Relaxed surfaces of CsHf25C20Sb10 (C2/m)

Miller indices refer to the conventional cell with roughly a = 5.7 Å, b = 16.5 Å, c = 21.9 Å, beta = 90.0°. A slab's termination, or an adsorbate's site, needn't be the most stable one. Unless it was free, the lattice is the bulk crystal's, which may come from another functional.

A (001) slab (40 C, 2 Cs, 50 Hf and 20 Sb atoms), relaxed in r2SCAN+rVV10:
112
Lattice="8.7409 0 0 -3.748 10.8165 0 0 0 38.1929" pbc="T T F"
Cs -3.735 10.776 8.422
Sb 4.386 2.511 11.509
Sb 7.501 3.566 11.512
Sb 1.883 4.675 11.508
Sb 5.006 5.729 11.509
Sb -0.605 6.801 11.508
Sb 2.51 7.898 11.511
Sb -0.008 10.052 11.513
Sb 6.837 0.33 11.564
Sb 1.285 1.446 11.564
Sb -3.095 8.942 11.564
Hf 4.998 0.69 13.89
Hf 8.125 1.773 13.894
Hf 2.511 2.859 13.891
Hf 5.629 3.936 13.889
Hf 0.009 5.015 13.888
Hf 3.132 6.097 13.888
Hf -2.486 7.172 13.892
Hf 0.633 8.258 13.886
Hf 3.752 9.339 13.893
Hf -1.863 10.424 13.894
C 1.259 6.458 15.049
C 1.88 9.703 15.049
C 3.13 1.053 15.052
C 6.252 2.131 15.05
C 0.635 3.214 15.051
C 3.758 4.298 15.053
C -1.862 5.373 15.053
C 4.381 7.538 15.051
C -1.239 8.619 15.05
C -3.738 10.785 15.051
Hf 6.877 0.329 16.485
Hf 1.259 1.411 16.485
Hf 4.381 2.492 16.486
Hf -1.239 3.574 16.486
Hf 1.883 4.656 16.486
Hf 5.004 5.737 16.486
Hf -0.614 6.818 16.486
Hf 2.506 7.9 16.486
Hf -3.113 8.981 16.485
Hf 0.009 10.063 16.486
C 5.005 0.69 17.756
C -0.614 1.771 17.756
C 2.508 2.854 17.756
C 5.629 3.935 17.756
C 0.01 5.017 17.756
C 3.131 6.098 17.756
C -2.487 7.18 17.756
C 0.634 8.262 17.755
C 3.755 9.343 17.755
C -1.864 10.425 17.756
Hf 3.132 1.05 19.096
Hf 6.254 2.132 19.096
Hf 0.635 3.214 19.097
Hf 3.756 4.296 19.097
Hf -1.863 5.377 19.097
Hf 1.258 6.459 19.097
Hf 4.38 7.541 19.097
Hf -1.24 8.622 19.096
Hf 1.882 9.704 19.096
Hf -3.737 10.785 19.096
C 6.878 0.329 20.437
C 1.259 1.411 20.437
C 4.381 2.492 20.437
C -1.238 3.575 20.437
C 1.883 4.656 20.437
C 5.004 5.738 20.437
C -0.615 6.82 20.438
C 2.507 7.901 20.437
C -3.113 8.983 20.437
C 0.009 10.064 20.437
Hf 5.006 0.69 21.707
Hf -0.614 1.772 21.707
Hf 2.508 2.854 21.707
Hf 5.629 3.935 21.707
Hf 0.011 5.017 21.708
Hf 3.132 6.1 21.707
Hf -2.488 7.181 21.707
Hf 0.634 8.263 21.707
Hf 3.755 9.344 21.707
Hf -1.864 10.426 21.707
C 3.13 1.048 23.14
C 6.253 2.132 23.142
C 0.637 3.215 23.143
C 3.759 4.293 23.14
C -1.863 5.378 23.142
C 1.261 6.459 23.144
C 4.379 7.543 23.143
C -1.241 8.624 23.142
C 1.882 9.704 23.144
C -3.739 10.789 23.14
Hf 6.879 0.331 24.305
Hf 1.26 1.41 24.304
Hf 4.378 2.487 24.302
Hf -1.236 3.573 24.299
Hf 1.89 4.656 24.303
Hf 5.003 5.738 24.299
Hf -0.612 6.824 24.3
Hf 2.508 7.905 24.307
Hf -3.115 8.991 24.301
Hf 0.009 10.066 24.305
Sb 5.604 3.9 26.628
Sb 0.051 5.016 26.629
Sb 6.236 7.22 26.629
Sb 5.005 0.671 26.685
Sb -0.612 1.78 26.681
Sb 2.502 2.835 26.684
Sb 3.149 6.11 26.68
Sb 0.631 8.264 26.681
Sb 3.745 9.361 26.685
Sb -1.866 10.434 26.684
Cs -1.866 5.386 29.771

A (001) slab (20 C, 1 Cs, 25 Hf and 10 Sb atoms), relaxed in r2SCAN+rVV10 with the first 35 atoms held:
56
Lattice="5.7237 0 0 2.8619 8.2591 0 0 0 34.8782" pbc="T T F"
Hf 1.939 0 13.171
Hf 4.801 1.652 13.171
Hf 1.939 3.304 13.172
Hf 4.801 4.956 13.172
Hf 7.663 6.607 13.171
C 3.849 0 14.441
C 0.987 1.652 14.441
C 3.848 3.304 14.441
C 6.71 4.955 14.441
C 3.849 6.607 14.441
Hf 0.033 0 15.782
Hf 2.895 1.652 15.782
Hf 5.757 3.304 15.782
Hf 2.895 4.956 15.782
Hf 5.757 6.607 15.782
C 1.941 0 17.122
C 4.803 1.652 17.122
C 1.941 3.304 17.123
C 4.803 4.955 17.123
C 7.665 6.607 17.122
Hf 3.85 0 18.392
Hf 0.989 1.652 18.392
Hf 3.85 3.304 18.392
Hf 6.712 4.956 18.392
Hf 3.85 6.607 18.392
C 0.031 0 19.826
C 2.894 1.653 19.827
C 5.759 3.303 19.827
C 2.897 4.956 19.827
C 5.756 6.606 19.827
Hf 1.939 0 20.984
Hf 4.804 1.654 20.987
Hf 1.944 3.307 20.99
Hf 4.806 4.952 20.99
Hf 7.665 6.606 20.987
Sb 1.934 0 8.186
Sb 4.802 1.649 8.184
Sb 1.944 3.308 8.184
Sb 4.805 4.951 8.184
Sb 7.663 6.61 8.184
Hf 3.847 0 10.576
Hf 0.986 1.652 10.576
Hf 3.847 3.304 10.576
Hf 6.709 4.955 10.576
Hf 3.848 6.607 10.576
C 0.031 0 11.736
C 2.894 1.651 11.737
C 5.755 3.303 11.736
C 2.893 4.956 11.736
C 5.756 6.608 11.737
Sb 3.798 0 23.317
Sb 0.996 1.697 23.308
Sb 3.858 6.562 23.308
Sb 3.87 3.287 23.366
Sb 6.732 4.972 23.366
Cs 0.11 0 26.405

A (13-1) slab (60 C, 3 Cs, 75 Hf and 30 Sb atoms), relaxed in r2SCAN+rVV10 with the first 75 atoms held:
168
Lattice="11.9133 0 0 -4.1487 22.175 0 0 0 29.8039" pbc="T T F"
Sb 5.059 8.617 12.221
Hf 8.245 3.616 12.352
C 0.431 19.052 12.507
Hf 1.373 1 12.56
C 10.076 5.122 12.613
C 3.206 2.414 12.839
Hf 2.266 20.559 12.768
Hf -0.007 6.361 12.923
Sb 5.495 15.557 12.893
Sb 1.808 8.761 13.008
Cs 3.651 12.159 12.95
Hf 7.31 17.957 12.977
Hf 5.037 3.758 13.132
C 4.097 21.904 13.062
Hf 10.079 1.143 13.341
C -2.773 19.195 13.287
C 6.872 5.265 13.393
Hf -0.942 20.702 13.549
C -0.002 2.557 13.62
Hf 8.704 6.505 13.709
Sb 2.243 15.701 13.679
Sb -1.378 8.946 13.807
Hf 4.099 18.102 13.758
C 0.89 22.047 13.842
Hf 1.829 3.901 13.912
Hf 6.871 1.285 14.121
C 5.931 19.338 14.066
C 3.665 5.406 14.173
Hf 7.764 20.845 14.33
C 8.703 2.7 14.401
Sb -0.957 15.836 14.417
Hf 5.497 6.644 14.487
Hf 0.888 18.248 14.538
C 1.83 0.014 14.623
Sb 7.317 9.087 14.577
Hf 10.535 4.043 14.694
Hf 3.663 1.428 14.902
C 2.722 19.481 14.85
C 0.456 5.55 14.953
Hf 4.556 20.988 15.11
C 5.496 2.842 15.181
Sb 7.774 15.945 15.227
Hf 2.29 6.784 15.265
Hf -2.319 18.387 15.317
C 10.537 0.157 15.403
Sb 4.135 9.196 15.387
Hf 7.327 4.186 15.474
C -0.487 19.625 15.631
Hf 0.456 1.571 15.683
C 9.16 5.694 15.737
Hf 1.349 21.131 15.892
C 2.288 2.985 15.962
Hf -0.921 6.93 16.046
Sb 4.556 16.086 15.997
Sb 0.934 9.331 16.125
Hf 6.387 18.527 16.095
C 7.329 0.3 16.184
Hf 4.12 4.33 16.255
C -3.694 19.767 16.411
Hf 9.161 1.714 16.463
C 5.951 5.836 16.517
C 10.994 3.128 16.742
Hf -1.859 21.273 16.672
Hf 7.782 7.075 16.827
Sb 1.37 16.271 16.796
Sb 9.596 9.475 16.911
Cs -0.474 12.873 16.854
Hf 3.185 18.671 16.88
C 4.121 0.443 16.965
Hf 0.912 4.473 17.035
Hf 5.954 1.857 17.244
C 5.015 19.909 17.19
C 2.747 5.979 17.297
Hf 6.846 21.416 17.452
Sb -1.882 16.415 17.582
Sb -2.704 16.199 7.448
Sb 0.986 14.958 8.167
Hf 2.778 17.402 8.277
C 4.509 18.553 8.694
Hf 6.32 20.024 9.02
Hf -0.45 17.313 9.137
Sb 7.101 15.122 9.179
C -3.783 21.352 9.267
C 1.377 18.571 9.371
Hf 2.173 0.599 9.575
C 4.005 1.999 9.807
Hf 8.383 17.589 9.808
Hf 3.222 20.013 9.83
Cs -1.971 12.03 10
Sb 3.329 15.176 10.001
C 5.026 21.395 9.975
Hf 5.802 3.322 10.138
C -1.73 18.657 10.211
Hf 10.991 0.603 10.365
C 7.609 4.747 10.358
Sb -0.665 8.022 10.38
C 0.909 2.015 10.536
Hf 5.084 17.52 10.476
Hf 9.443 5.772 10.568
Hf 0.077 20.073 10.561
C 1.865 21.456 10.746
C 6.87 18.845 10.85
Hf 2.727 3.364 10.909
Hf 7.852 0.666 11.119
C 4.559 4.82 11.097
Sb 8.394 8.366 11.181
Hf -3.197 20.327 11.156
C 9.659 2.132 11.313
Sb -0.067 15.244 11.251
Hf 6.386 6.094 11.403
Hf 1.865 17.629 11.442
C -1.384 21.67 11.391
Hf 4.592 0.873 11.699
Hf -0.417 3.444 11.684
C 3.683 18.9 11.718
Sb 8.551 15.393 11.794
C 1.379 4.974 11.893
C 6.414 2.29 11.961
Hf 5.491 20.384 12.06
Hf 3.193 6.186 12.151
Hf -1.407 17.8 12.205
C 7.315 21.784 12.293
C 7.774 3.257 17.515
Hf 4.572 7.208 17.618
Hf 9.593 4.637 17.742
Hf -0.007 18.843 17.652
C 0.915 0.56 17.842
Sb 6.229 9.715 17.872
C 1.811 20.055 17.917
Hf 2.737 1.973 18.097
C -0.484 6.11 18.082
Hf 3.601 21.589 18.122
C 4.571 3.358 18.415
Hf 1.332 7.408 18.397
Hf -3.189 18.954 18.396
C 9.583 0.727 18.482
Sb 6.898 16.65 18.639
Hf 11.382 2.18 18.68
Hf 6.383 4.738 18.689
C -1.372 20.217 18.711
Sb 3.232 9.771 18.908
Sb 3.924 16.612 18.919
Hf 0.455 21.667 18.897
C 1.321 3.552 19.044
C 8.197 6.235 18.981
Hf 3.095 4.904 19.222
Hf 5.669 19.177 19.196
C 6.421 0.838 19.266
Hf 10.059 7.449 19.313
Hf 8.245 2.252 19.436
C 7.444 20.264 19.433
C 4.981 6.4 19.637
Hf -2.62 21.712 19.668
C 10.051 3.623 19.816
Sb 8.745 10.028 19.779
Hf 6.701 7.69 19.899
C 3.32 0.849 19.998
Hf -0.05 4.982 19.972
Sb 0.039 9.752 20.023
Hf 5.157 2.255 20.232
C 1.745 6.363 20.4
C 6.965 3.665 20.547
Hf 8.77 4.998 20.784
Hf 3.53 7.499 20.79
C 10.586 6.416 21.136
Sb 4.853 9.898 21.527
Hf 0.442 7.5 21.666
Sb 2.774 8.786 23.205

A (130) slab (60 C, 3 Cs, 75 Hf and 30 Sb atoms), relaxed in r2SCAN+rVV10 with the first 114 atoms held:
168
Lattice="11.9133 0 0 -0.0237 21.8129 0 0 0 32.7888" pbc="T T F"
Hf 3.663 0.008 12.426
C 3.665 4.053 12.421
Cs 3.651 10.915 12.426
C 3.638 17.777 12.432
Hf 10.535 2.619 12.689
Hf 10.512 16.613 12.692
C 10.513 20.481 12.692
C 5.496 1.35 12.954
Hf 5.497 5.214 12.952
Sb 5.495 14.268 12.978
Hf 5.474 19.211 12.957
Hf 0.456 0.009 13.22
C 0.456 4.055 13.215
C 0.431 17.776 13.224
Hf 7.327 2.619 13.483
Sb 7.317 7.601 13.477
Hf 7.31 16.614 13.49
C 7.305 20.481 13.485
C 2.288 1.35 13.748
Hf 2.29 5.212 13.742
Sb 2.243 14.269 13.777
Hf 2.266 19.212 13.751
Hf 9.161 0.01 14.014
C 9.16 4.055 14.012
C 9.14 17.778 14.017
Hf 4.12 2.621 14.277
Sb 4.135 7.564 14.294
Hf 4.099 16.618 14.284
C 4.097 20.482 14.28
C 10.994 1.351 14.541
Hf 10.992 5.216 14.536
Sb 10.956 14.27 14.527
Hf 10.971 19.213 14.544
Hf 5.954 0.011 14.807
C 5.951 4.056 14.804
C 5.931 17.778 14.809
Sb 0.934 7.564 15.043
Hf 0.912 2.622 15.07
Hf 0.888 16.621 15.078
C 0.89 20.484 15.073
C 7.786 1.352 15.335
Hf 7.782 5.22 15.331
Sb 7.774 14.233 15.344
Hf 7.764 19.214 15.338
Hf 2.746 0.012 15.601
C 2.747 4.057 15.597
C 2.722 17.779 15.606
Sb 9.596 7.565 15.843
Hf 9.617 2.622 15.863
Hf 9.595 16.619 15.869
C 9.595 20.484 15.867
C 4.578 1.353 16.129
Hf 4.579 5.22 16.129
Sb 4.556 14.233 16.126
Hf 4.556 19.215 16.132
Hf 11.452 0.012 16.394
C 11.453 4.057 16.389
Cs 11.44 10.919 16.394
C 11.427 17.781 16.4
Hf 6.41 2.623 16.657
Sb 6.41 7.604 16.663
Hf 6.387 16.617 16.66
C 6.388 20.485 16.66
C 1.371 1.354 16.922
Hf 1.372 5.218 16.92
Sb 1.37 14.272 16.946
Hf 1.349 19.216 16.926
Hf 8.244 0.013 17.188
C 8.244 4.059 17.183
C 8.219 17.781 17.192
Sb 3.192 7.605 17.445
Hf 3.202 2.624 17.451
Hf 3.185 16.618 17.458
C 3.18 20.486 17.454
C 10.077 1.354 17.716
Hf 10.078 5.216 17.71
Sb 10.032 14.273 17.745
Hf 10.054 19.216 17.719
Hf 5.036 0.014 17.982
C 5.035 4.06 17.98
C 5.015 17.782 17.985
Hf 11.908 2.625 18.245
C 11.886 20.487 18.248
Sb 0.01 7.568 18.262
Hf 11.887 16.622 18.252
C 6.869 1.355 18.509
Hf 6.867 5.22 18.505
Sb 6.831 14.274 18.495
Hf 6.846 19.217 18.512
Hf 1.829 0.015 18.775
C 1.826 4.06 18.772
C 1.806 17.783 18.777
Hf 8.7 2.626 19.038
Sb 8.723 7.569 19.012
Hf 8.677 16.626 19.047
C 8.678 20.488 19.041
C 3.661 1.356 19.303
Hf 3.657 5.224 19.299
Sb 3.649 14.237 19.312
Hf 3.639 19.218 19.306
Hf 10.534 0.016 19.569
C 10.535 4.061 19.565
C 10.511 17.783 19.574
Hf 5.492 2.627 19.831
Sb 5.471 7.57 19.811
Hf 5.47 16.624 19.837
C 5.47 20.488 19.835
C 0.453 1.357 20.097
Hf 0.454 5.225 20.097
Hf 0.431 19.219 20.1
Hf 7.327 0.017 20.363
C 7.328 4.061 20.357
Cs 7.315 10.923 20.363
C 7.302 17.785 20.368
Sb 0.339 16.136 6.879
Sb 10.208 14.695 8.345
Hf 2.71 17.044 8.647
C 4.488 18.011 9.357
Hf 11.546 16.903 9.512
Sb 3.099 14.549 9.875
Hf 6.313 19.353 9.948
Sb 6.374 14.227 10.079
C 1.418 17.945 10.102
Hf 8.388 16.557 10.349
C 8.132 20.611 10.439
Hf 3.206 19.222 10.753
Sb 11.855 14.321 10.947
C 10.103 17.773 10.852
Hf 9.972 0.08 11.022
Hf 5.017 16.679 10.974
C 5.02 20.553 11.121
C 11.84 1.448 11.471
C 6.877 17.822 11.514
Hf 0.071 19.164 11.529
Hf 6.866 0.009 11.769
Hf 1.834 16.557 11.883
C 1.838 20.473 11.924
Sb 8.844 14.202 11.996
Hf 1.714 2.697 12.063
Hf 8.691 19.225 12.089
C 8.7 1.361 12.163
C 2.266 20.477 20.625
Hf 2.275 2.613 20.7
Hf 9.252 19.141 20.726
Sb 2.122 7.636 20.793
C 9.128 1.365 20.864
Hf 9.132 5.281 20.906
Hf 4.124 0.016 21.02
Hf 10.896 2.673 21.259
C 4.089 4.016 21.275
C 11.039 20.39 21.317
C 5.946 1.285 21.668
Hf 5.949 5.159 21.815
Sb 11.024 7.517 21.842
Hf 0.994 21.757 21.767
C 0.864 4.065 21.937
Hf 7.76 2.616 22.036
C 2.834 1.227 22.35
Hf 2.578 5.281 22.44
C 9.548 3.893 22.687
Sb 4.592 7.611 22.71
Hf 4.654 2.484 22.841
Sb 7.867 7.289 22.913
Hf 11.334 4.935 23.277
C 6.478 3.826 23.432
Hf 8.256 4.794 24.142
Sb 0.759 7.143 24.444
Sb 10.627 5.702 25.91
